Relaxed point defects in Hg2Ge2AsP3 (C2)

Each is one defect in a periodic cell, named by the atoms that it adds and removes. Nearby atoms may have rearranged, and its site needn't be the most stable one. Unless it was free, the lattice is the bulk crystal's, which may come from another functional.

One interstitial C atom (As6CGe12Hg12P18, charge +2), loosely relaxed in r2SCAN:
49
Lattice="3.5441 -8.6583 5.1522 3.5441 8.6583 5.1522 -5.3326 0 10.3082" pbc="T T T"
P 1.222 -1.58 3.738
Hg -0.706 -0.084 4.418
Hg 1.504 -2.835 5.892
Hg 1.643 2.655 6.176
P -0.388 1.261 6.551
C 4.766 -3.294 6.973
Ge 4.007 -5.999 7.146
Ge 4.029 -0.117 7.127
Ge 4.18 5.661 7.13
P 2.132 -7.216 7.698
P 2.237 4.48 7.697
P 2.169 -1.342 7.792
Ge 0.317 -5.894 8.299
Ge 0.299 5.634 8.31
Ge 0.291 -0.091 8.358
P 4.816 -4.145 8.508
P -1.46 -1.55 8.835
P 4.783 1.298 8.805
P -1.423 4.12 8.833
Hg -3.244 0.112 9.533
Hg 2.877 2.803 9.536
Hg 2.788 -2.94 9.678
As 0.863 -4.577 10.276
As 0.816 1.337 10.253
As 0.893 6.907 10.285
Hg -1.177 -2.965 10.916
Hg 5.04 -0.077 10.896
Hg -1.158 2.951 11.117
P 3.253 4.178 11.676
P 3.182 -1.552 11.751
P -3.013 1.361 11.761
Ge 1.395 -5.942 12.221
Ge 1.422 -0.034 12.155
Ge 1.499 5.637 12.254
P -0.521 -1.213 12.69
P -0.544 -7.112 12.834
P -0.375 4.455 12.96
Ge -2.404 -0.092 13.495
Ge -2.346 -5.79 13.679
Ge -2.035 5.863 13.74
P 2.029 1.384 13.916
Hg 0.282 -2.893 14.229
Hg 0.18 2.848 14.837
As -1.794 1.212 15.441
As -1.626 7.175 15.647
As -1.502 -4.15 15.82
Hg 2.767 0.109 15.948
P 0.562 4.174 16.945
P 0.397 -1.814 17.029

One interstitial C atom (As6CGe12Hg12P18, charge +4), loosely relaxed in r2SCAN:
49
Lattice="3.5441 -8.6583 5.1522 3.5441 8.6583 5.1522 -5.3326 0 10.3082" pbc="T T T"
P 1.221 -1.576 3.73
Hg -0.77 -0.198 4.446
As 3.446 1.295 5.182
As 3.602 7.137 5.271
As 3.563 -4.446 5.477
Hg 1.503 -2.706 5.955
Hg 1.528 2.73 6.298
P -0.384 1.21 6.544
Ge 4.077 -0.045 7.114
Ge 4.176 5.686 7.106
Ge 3.986 -6.138 7.188
P 2.095 -7.256 7.79
P 2.275 4.504 7.765
P 2.244 -1.283 7.855
P 4.73 -4.118 8.223
Ge 0.317 -5.859 8.343
Ge 0.334 5.667 8.334
Ge 0.308 -0.074 8.387
P -1.436 -1.543 8.843
P 4.815 1.396 8.866
P -1.336 4.064 8.873
Hg -3.269 -0.015 9.625
Hg 2.855 2.842 9.63
Hg 2.87 -2.978 9.655
As 0.921 -4.566 10.317
As 0.814 1.334 10.295
As 0.808 6.923 10.343
Hg -1.068 -2.91 10.91
Hg 5.03 -0.027 10.951
Hg -1.149 2.952 11.19
P 3.191 -1.57 11.741
P 3.283 4.238 11.721
P -2.989 1.322 11.764
Ge 1.459 -5.951 12.241
Ge 1.448 -0.043 12.178
Ge 1.491 5.649 12.28
P -0.534 -1.19 12.741
P -0.447 -7.139 12.915
P -0.371 4.458 13.005
Ge -2.274 -5.781 13.443
Ge -2.415 -0.064 13.558
Ge -2.125 5.825 13.645
P 2.016 1.414 13.922
Hg 0.531 -2.861 14.064
Hg 0.12 2.798 14.848
Hg 2.73 0.201 15.962
P 0.348 -1.872 16.849
C -0.588 -3.381 16.934
P 0.609 4.26 16.866

One interstitial C atom (As6CGe12Hg12P18), loosely relaxed in r2SCAN:
49
Lattice="3.5441 -8.6583 5.1522 3.5441 8.6583 5.1522 -5.3326 0 10.3082" pbc="T T T"
P 1.449 3.901 3.477
P 1.211 -1.532 3.74
Hg -0.684 -0.01 4.496
As 3.464 -4.545 5.122
As 3.532 1.287 5.177
Hg 1.521 -2.927 5.843
Hg 1.522 2.935 5.828
P -0.275 1.347 6.632
Ge 3.728 -5.987 7.031
Ge 4.115 -0.051 7.086
Ge 4.125 5.744 7.115
P 1.981 -7.267 7.724
P 2.294 -1.387 7.687
P 2.216 4.509 7.675
Ge 0.215 -5.906 8.297
Ge 0.408 -0.144 8.329
Ge 0.36 5.744 8.378
P -1.378 -1.515 8.848
P 4.769 1.411 8.819
P -1.449 4.307 8.798
Hg -3.116 0.171 9.55
Hg 3.038 3.106 9.624
Hg 2.492 -2.767 9.774
As 1.235 1.099 10.241
As 0.817 -4.615 10.284
As 0.961 6.975 10.37
Hg -0.476 2.897 10.616
Hg 5.134 -0.097 10.829
Hg -1.067 -2.783 11.021
P 3.236 -1.497 11.809
P 3.144 4.316 11.835
P -2.995 1.646 11.966
Ge 1.487 -5.863 12.253
Ge 1.418 -0.102 12.344
Ge 1.174 5.583 12.424
C -2.598 3.141 12.84
P -1.028 3.993 12.819
P -0.429 -7.047 12.851
P -0.46 -1.331 12.977
Ge -2.328 -5.824 13.44
Ge -2.379 -0.072 13.551
Ge -2.368 5.815 13.57
P 1.992 1.38 14.068
Hg 0.193 3.03 14.762
Hg 0.183 -2.934 14.918
As -1.581 7.151 15.474
Hg 2.576 -0.032 16.111
P 0.606 -1.447 16.936
P 0.575 4.311 16.888

One interstitial C atom (As6CGe12Hg12P18, charge -2), loosely relaxed in r2SCAN:
49
Lattice="3.5441 -8.6583 5.1522 3.5441 8.6583 5.1522 -5.3326 0 10.3082" pbc="T T T"
P 1.348 3.999 3.49
P 1.194 -1.462 3.713
Hg -0.755 0.039 4.505
As 3.411 -4.608 5.141
As 3.53 1.291 5.159
Hg 1.53 -2.862 5.78
Hg 1.496 2.958 5.787
P -0.295 1.386 6.633
P -0.36 -4.3 6.733
Ge 3.651 -6.017 7.11
Ge 4.125 -0.04 7.062
Ge 4.135 5.766 7.114
P 1.868 -7.335 7.683
P 2.297 -1.352 7.66
P 2.236 4.49 7.68
Ge 0.184 -5.909 8.337
Ge 0.432 -0.119 8.318
Ge 0.356 5.714 8.369
P 4.76 1.41 8.811
P -1.446 4.265 8.835
P -1.389 -1.42 8.869
Hg 2.94 -2.999 9.498
Hg -3.05 0.335 9.721
Hg 3.059 3.149 9.681
As 0.911 -4.558 10.238
As 1.329 1.048 10.26
As 0.952 6.936 10.37
Hg -0.498 2.748 10.627
Hg 5.04 -0.206 10.803
Hg -0.958 -2.803 10.963
P -2.946 -4.322 11.733
P 3.154 -1.637 11.747
P -3.025 1.692 12.021
Ge 1.447 -5.828 12.232
Ge 1.431 -0.158 12.374
Ge 1.175 5.585 12.499
P -1.094 4.047 12.749
P -0.426 -7.073 12.848
C -2.674 3.216 12.816
P -0.444 -1.403 13.008
Ge -2.326 -5.838 13.415
Ge -2.321 -0.074 13.533
Ge -2.353 5.817 13.656
P 1.93 1.41 14.067
Hg 0.098 3.113 14.728
Hg 0.156 -3.01 15.022
As -1.532 7.213 15.489
Hg 2.572 -0.039 16.065
P 0.617 -1.456 16.989

One interstitial C atom (As6CGe12Hg12P18, charge -1, atomic moments summing to 0.6 μB), loosely relaxed in r2SCAN:
49
Lattice="3.5441 -8.6583 5.1522 3.5441 8.6583 5.1522 -5.3326 0 10.3082" pbc="T T T"
P 1.369 3.985 3.473
P 1.194 -1.494 3.726
Hg -0.72 0.029 4.506
As 3.436 -4.579 5.127
As 3.528 1.29 5.18
Hg 1.518 -2.899 5.804
Hg 1.509 2.965 5.791
P -0.269 1.366 6.635
Ge 3.665 -5.992 7.077
Ge 4.121 -0.051 7.077
Ge 4.133 5.759 7.107
P 1.907 -7.301 7.705
P 2.303 -1.384 7.67
P 2.231 4.501 7.675
Ge 0.183 -5.91 8.322
Ge 0.424 -0.147 8.328
Ge 0.359 5.726 8.366
P 4.769 1.404 8.816
P -1.44 4.277 8.82
P -1.413 -1.444 8.852
Hg 2.779 -2.951 9.61
Hg 3.057 3.126 9.648
Hg -3.044 0.331 9.713
As 1.293 1.063 10.249
As 0.858 -4.585 10.262
As 0.953 6.961 10.358
Hg -0.455 2.832 10.633
Hg 5.09 -0.165 10.817
Hg -1.021 -2.782 10.968
P -2.955 -4.336 11.732
P 3.198 -1.581 11.766
P 3.151 4.337 11.862
P -3.043 1.66 12.026
Ge 1.471 -5.854 12.241
Ge 1.423 -0.145 12.352
Ge 1.162 5.596 12.446
C -2.658 3.195 12.813
P -1.07 4.014 12.789
P -0.42 -7.068 12.858
P -0.457 -1.376 12.987
Ge -2.323 -5.837 13.423
Ge -2.347 -0.077 13.562
Ge -2.355 5.825 13.616
P 1.952 1.382 14.066
Hg 0.142 3.067 14.746
Hg 0.175 -2.981 14.965
As -1.534 7.195 15.476
Hg 2.571 -0.034 16.095
P 0.613 -1.455 16.958

One interstitial C atom (As6CGe12Hg12P18, charge +1, atomic moments summing to 0.5 μB), loosely relaxed in r2SCAN:
49
Lattice="3.5441 -8.6583 5.1522 3.5441 8.6583 5.1522 -5.3326 0 10.3082" pbc="T T T"
P 1.421 3.91 3.478
P 1.175 -1.498 3.719
Hg -0.714 0.009 4.525
As 3.508 -4.552 5.113
As 3.519 1.252 5.22
Hg 1.577 -2.909 5.784
Hg 1.556 2.928 5.859
P -0.28 1.365 6.623
Ge 3.717 -6.003 7.022
Ge 4.124 -0.072 7.125
Ge 4.121 5.748 7.099
P 1.977 -7.268 7.718
P 2.29 -1.399 7.685
P 2.224 4.513 7.681
Ge 0.224 -5.885 8.281
Ge 0.421 -0.128 8.317
Ge 0.364 5.742 8.383
P 4.758 1.416 8.831
P -1.367 -1.497 8.851
Hg -3.128 0.171 9.525
Hg 3.017 3.095 9.635
Hg 2.482 -2.738 9.789
As 1.207 1.119 10.247
As 0.824 -4.605 10.272
As 0.953 6.951 10.4
Hg -0.529 2.892 10.586
Hg 5.137 -0.103 10.826
Hg -1.066 -2.793 11.002
P 3.241 -1.488 11.822
P 3.184 4.344 11.818
P -3.018 1.604 11.994
Ge 1.475 -5.852 12.241
Ge 1.414 -0.1 12.337
Ge 1.229 5.581 12.452
P -0.436 -7.042 12.839
P -1.035 3.981 12.824
C -2.609 3.123 12.876
P -0.464 -1.341 12.965
Ge -2.341 -5.827 13.43
Ge -2.357 -0.085 13.584
Ge -2.35 5.818 13.554
P 2.085 -4.34 13.935
P 2.003 1.388 14.047
Hg 0.162 2.924 14.813
Hg 0.208 -2.898 14.915
As -1.59 7.146 15.457
Hg 2.601 -0.018 16.09
P 0.622 -1.439 16.936
P 0.569 4.318 16.871

One interstitial C atom (As6CGe12Hg12P18, charge +3, atomic moments summing to 0.6 μB), loosely relaxed in r2SCAN:
49
Lattice="3.5441 -8.6583 5.1522 3.5441 8.6583 5.1522 -5.3326 0 10.3082" pbc="T T T"
P 1.218 -1.582 3.744
Hg -0.724 -0.105 4.404
As 3.489 1.265 5.154
As 3.668 7.164 5.332
Hg 1.514 -2.786 5.926
Hg 1.58 2.669 6.253
P -0.397 1.218 6.558
Ge 4.016 -6.02 7.119
Ge 4.037 -0.071 7.126
Ge 4.172 5.668 7.133
P 2.137 -7.193 7.723
P 2.246 4.483 7.731
P 2.202 -1.318 7.824
Ge 0.32 -5.874 8.327
P 4.782 -4.088 8.334
Ge 0.31 5.641 8.329
Ge 0.296 -0.097 8.382
P -1.449 -1.554 8.855
P 4.763 1.34 8.852
P -1.37 4.061 8.856
Hg -3.256 0.056 9.57
Hg 2.84 2.828 9.595
Hg 2.842 -2.957 9.675
As 0.896 -4.572 10.302
As 0.803 1.317 10.29
As 0.883 6.917 10.303
Hg -1.118 -2.944 10.932
Hg 5.042 -0.058 10.941
Hg -1.146 2.948 11.174
P 3.27 4.205 11.705
P 3.187 -1.564 11.759
P -2.998 1.347 11.757
Ge 1.419 -5.964 12.227
Ge 1.437 -0.051 12.182
Ge 1.505 5.649 12.271
P -0.535 -1.206 12.741
P -0.51 -7.149 12.853
P -0.373 4.478 12.978
Ge -2.343 -5.831 13.517
Ge -2.425 -0.075 13.532
Ge -2.072 5.857 13.725
P 2.033 1.389 13.928
Hg 0.373 -2.964 14.101
Hg 0.154 2.821 14.813
As -1.576 -4.239 15.734
Hg 2.716 0.087 15.95
P 0.569 4.211 16.895
P 0.395 -1.777 16.99
C -0.569 -3.266 17.093
